Relaxed surfaces of KSr3Ta2Ti2O12 (P4/mmm)

Miller indices refer to the conventional cell with roughly a = 4.0 Å, c = 15.9 Å. A slab's termination, or an adsorbate's site, needn't be the most stable one. Unless it was free, the lattice is the bulk crystal's, which may come from another functional.

A (001) slab (1 K, 12 O, 3 Sr, 2 Ta and 2 Ti atoms), relaxed in r2SCAN with the first 10 atoms held:
20
Lattice="3.9669 0 0 0 3.9669 0 0 0 29.3994" pbc="T T F"
O 0 0 11.756
Sr 1.983 1.983 11.925
O 1.983 0 13.734
O 0 1.983 13.734
Ti 0 0 13.781
O 0 0 15.703
Sr 1.983 1.983 15.703
Ti 0 0 17.624
O 1.983 0 17.672
O 0 1.983 17.672
K 1.983 1.983 7.578
O 0 0 7.798
Ta 0 0 9.642
O 1.983 0 9.86
O 0 1.983 9.86
Sr 1.983 1.983 19.445
O 0 0 19.681
Ta 0 0 21.548
O 1.983 0 21.668
O 0 1.983 21.668

A (001) slab (2 K, 24 O, 6 Sr, 4 Ta and 4 Ti atoms), relaxed in r2SCAN:
40
Lattice="3.9669 0 0 0 7.9337 0 0 0 31.4054" pbc="T T F"
K 1.983 2.304 7.552
O 0 3.931 7.769
O 0 1.913 9.591
Ta 0 4.004 9.574
O 1.983 7.918 9.589
O 1.983 3.921 9.878
O 0 5.972 9.88
Ta 0 7.925 9.904
O 0 0.104 11.714
O 0 3.865 11.758
Sr 1.983 2.104 11.914
Sr 1.983 5.783 11.896
Ti 0 3.938 13.736
O 1.983 3.95 13.74
O 0 5.938 13.675
O 1.983 7.912 13.7
O 0 1.961 13.767
Ti 0 7.921 13.832
Sr 1.983 1.966 15.709
O 0 3.947 15.701
Sr 1.983 5.933 15.697
O 0 7.914 15.704
Ti 0 3.955 17.573
O 0 5.927 17.638
O 0 1.971 17.73
O 1.983 3.945 17.705
Ti 0 7.905 17.669
O 1.983 7.917 17.665
Sr 1.983 1.816 19.509
Sr 1.983 6.071 19.491
O 0 7.832 19.648
O 0 4.071 19.692
O 0 2.005 21.526
Ta 0 3.958 21.501
O 1.983 7.888 21.528
Ta 0 0.037 21.831
O 1.983 3.951 21.817
O 0 5.88 21.814
O 0 7.897 23.637
K 1.983 6.27 23.853

A (100) slab (3 K, 36 O, 9 Sr, 6 Ta and 6 Ti atoms), relaxed in r2SCAN with the first 20 atoms held:
60
Lattice="3.9669 0 0 0 15.8454 0 0 0 25.4771" pbc="T T F"
O 0 0 11.747
Ta 0 2.006 11.747
O 1.983 2.064 11.747
O 0 3.976 11.747
Ti 0 6.001 11.747
O 1.983 5.954 11.747
O 0 7.923 11.747
Ti 0 9.844 11.747
O 1.983 9.892 11.747
O 0 11.87 11.747
Ta 0 13.839 11.747
O 1.983 13.781 11.747
K 1.983 0 13.73
O 0 2.064 13.73
Sr 1.983 4.145 13.73
O 0 5.954 13.73
Sr 1.983 7.923 13.73
O 0 9.892 13.73
Sr 1.983 11.701 13.73
O 0 13.781 13.73
O 0 0 7.55
O 1.983 1.991 7.719
O 0 3.921 7.748
O 0 11.925 7.748
O 1.983 13.854 7.719
Ta 0 1.999 7.832
O 1.983 5.943 7.848
O 1.983 9.902 7.848
Ta 0 13.847 7.832
Ti 0 6.009 7.907
O 0 7.923 7.883
Ti 0 9.836 7.907
K 1.983 0 9.723
O 0 2.003 9.709
Sr 1.983 4.127 9.684
Sr 1.983 7.923 9.694
Sr 1.983 11.718 9.684
O 0 13.842 9.709
O 0 5.909 9.752
O 0 9.936 9.752
O 0 3.995 15.645
O 0 11.85 15.645
O 1.983 2.062 15.734
Ti 0 5.982 15.729
O 1.983 5.968 15.697
O 0 7.923 15.699
Ti 0 9.863 15.729
O 1.983 9.877 15.697
O 1.983 13.783 15.734
O 0 0 15.836
Ta 0 1.998 15.807
Ta 0 13.847 15.807
Sr 1.983 7.923 17.409
Sr 1.983 4.109 17.481
Sr 1.983 11.736 17.481
O 0 2.261 17.692
O 0 5.944 17.651
O 0 9.901 17.651
O 0 13.585 17.692
K 1.983 0 17.858

A (201) slab (6 K, 72 O, 18 Sr, 12 Ta and 12 Ti atoms), relaxed in r2SCAN with the first 45 atoms held:
120
Lattice="3.9669 0 0 0 31.9382 0 0 0 27.1437" pbc="T T F"
Sr 1.983 3.374 11.491
O 0 19.175 11.47
O 0 5.169 11.716
O 1.983 21.138 11.716
Ti 0 21.185 11.722
Sr 1.983 7.122 11.961
O 0 23.091 11.961
O 0 9.076 12.205
Ti 0 24.998 12.199
O 1.983 25.045 12.205
Sr 1.983 10.871 12.43
O 0 27.008 12.451
O 0 12.936 12.688
O 1.983 28.905 12.688
Ta 0 28.962 12.696
K 1.983 14.984 12.945
O 0 30.953 12.945
Ta 0 1.005 13.194
O 1.983 1.063 13.201
O 0 17.032 13.201
O 0 2.96 13.439
Sr 1.983 19.096 13.46
O 1.983 4.922 13.684
Ti 0 4.969 13.69
O 0 20.892 13.684
O 0 6.876 13.929
Sr 1.983 22.845 13.929
Ti 0 8.783 14.167
O 1.983 8.83 14.173
O 0 24.799 14.173
O 0 10.792 14.419
Sr 1.983 26.594 14.398
Ta 0 12.747 14.664
O 1.983 12.689 14.656
O 0 28.658 14.656
O 0 14.737 14.913
K 1.983 30.706 14.913
O 0 0.816 15.169
Ta 0 16.728 15.162
O 1.983 16.785 15.169
Sr 1.983 2.881 15.428
O 0 18.682 15.407
O 0 4.676 15.652
O 1.983 20.645 15.652
Ti 0 20.692 15.658
O 1.983 21.355 7.713
O 0 5.993 7.915
Ti 0 21.8 7.922
O 0 23.557 8.123
Sr 1.983 7.449 8.237
O 0 9.616 8.342
O 1.983 25.526 8.346
Ti 0 25.563 8.402
O 0 27.531 8.508
Sr 1.983 11.307 8.695
O 0 13.248 8.723
O 1.983 29.442 8.698
K 1.983 15.451 8.796
Ta 0 29.463 8.809
O 0 31.444 8.766
O 1.983 1.441 9.197
Ta 0 1.453 9.315
O 0 17.666 9.269
O 0 3.352 9.45
Ti 0 5.357 9.562
Sr 1.983 19.481 9.653
O 0 21.291 9.69
O 1.983 5.436 9.818
Sr 1.983 23.419 10.043
O 0 7.379 10.087
Ti 0 9.216 10.189
O 0 25.318 10.245
O 1.983 9.323 10.26
Sr 1.983 27.144 10.431
O 0 11.266 10.565
Ta 0 13.229 10.611
O 1.983 13.181 10.696
O 0 29.208 10.673
O 0 15.235 10.863
K 1.983 31.192 10.952
Ta 0 17.204 11.103
O 0 1.219 11.172
O 1.983 17.262 11.214
O 0 22.623 15.822
Sr 1.983 6.701 15.905
Ti 0 24.529 16.143
O 1.983 24.553 16.115
O 0 8.648 16.155
O 0 26.511 16.306
Sr 1.983 10.413 16.423
O 1.983 28.417 16.644
O 0 12.464 16.682
Ta 0 28.46 16.719
K 1.983 14.447 16.884
O 0 30.452 16.979
O 1.983 0.578 17.133
O 0 16.339 17.15
Ta 0 0.482 17.19
O 0 2.505 17.396
Ti 0 4.608 17.518
O 0 20.561 17.577
Sr 1.983 22.421 17.583
O 1.983 4.375 17.712
Sr 1.983 18.794 17.737
O 0 6.433 17.764
Ti 0 8.364 17.981
O 1.983 8.362 18.015
O 0 24.336 18.048
Sr 1.983 26.161 18.133
O 0 10.294 18.446
Ta 0 12.243 18.553
O 1.983 12.176 18.605
O 0 27.975 18.559
Ta 0 16.151 19.005
K 1.983 30.152 19.033
O 0 0.469 19.108
Sr 1.983 2.2 19.084
O 1.983 16.042 19.14
O 0 14.068 19.185
O 0 17.949 19.345

A (101) slab (3 K, 36 O, 9 Sr, 6 Ta and 6 Ti atoms), relaxed in r2SCAN with the first 22 atoms held:
60
Lattice="3.9669 0 0 0 16.3344 0 0 0 26.6471" pbc="T T F"
O 0 1.93 11.171
O 0 11.924 11.628
O 1.983 3.849 11.651
Ti 0 3.895 11.663
O 0 5.759 12.129
K 1.983 13.926 12.129
Ti 0 7.623 12.596
O 1.983 7.669 12.608
O 0 15.928 12.631
Sr 1.983 1.612 13.136
O 0 9.588 13.088
O 0 3.367 13.575
O 1.983 11.442 13.552
Ta 0 11.498 13.566
Sr 1.983 5.277 14.053
O 0 13.444 14.053
O 0 7.187 14.532
Ta 0 15.39 14.541
O 1.983 15.447 14.555
O 0 0.967 15.019
Sr 1.983 8.942 14.971
O 0 10.96 15.476
O 1.983 4.52 7.692
O 0 13.103 7.754
K 1.983 14.867 7.86
Ti 0 4.946 7.964
O 0 6.65 8.337
O 0 0.704 8.81
O 1.983 8.555 8.849
Ti 0 8.661 8.944
O 0 10.487 9.271
Sr 1.983 2.407 9.41
Ta 0 12.514 9.436
O 0 4.252 9.649
O 1.983 12.431 9.72
O 0 14.43 10.152
Sr 1.983 6.346 10.264
Ta 0 16.313 10.55
O 1.983 0.091 10.71
O 0 8.103 10.68
Sr 1.983 10.201 11.079
O 1.983 2.902 15.525
Ti 0 2.907 15.551
O 0 4.828 15.907
K 1.983 12.956 15.959
Ti 0 6.692 16.45
O 1.983 6.72 16.423
O 0 14.822 16.491
O 0 8.623 16.953
Sr 1.983 0.825 17.339
O 0 2.566 17.415
Ta 0 10.65 17.433
O 1.983 10.431 17.478
Sr 1.983 4.427 17.642
O 0 12.371 18.183
O 0 6.206 18.317
Ta 0 14.46 18.313
O 1.983 14.316 18.443
Sr 1.983 7.973 18.577
O 0 16.203 18.846
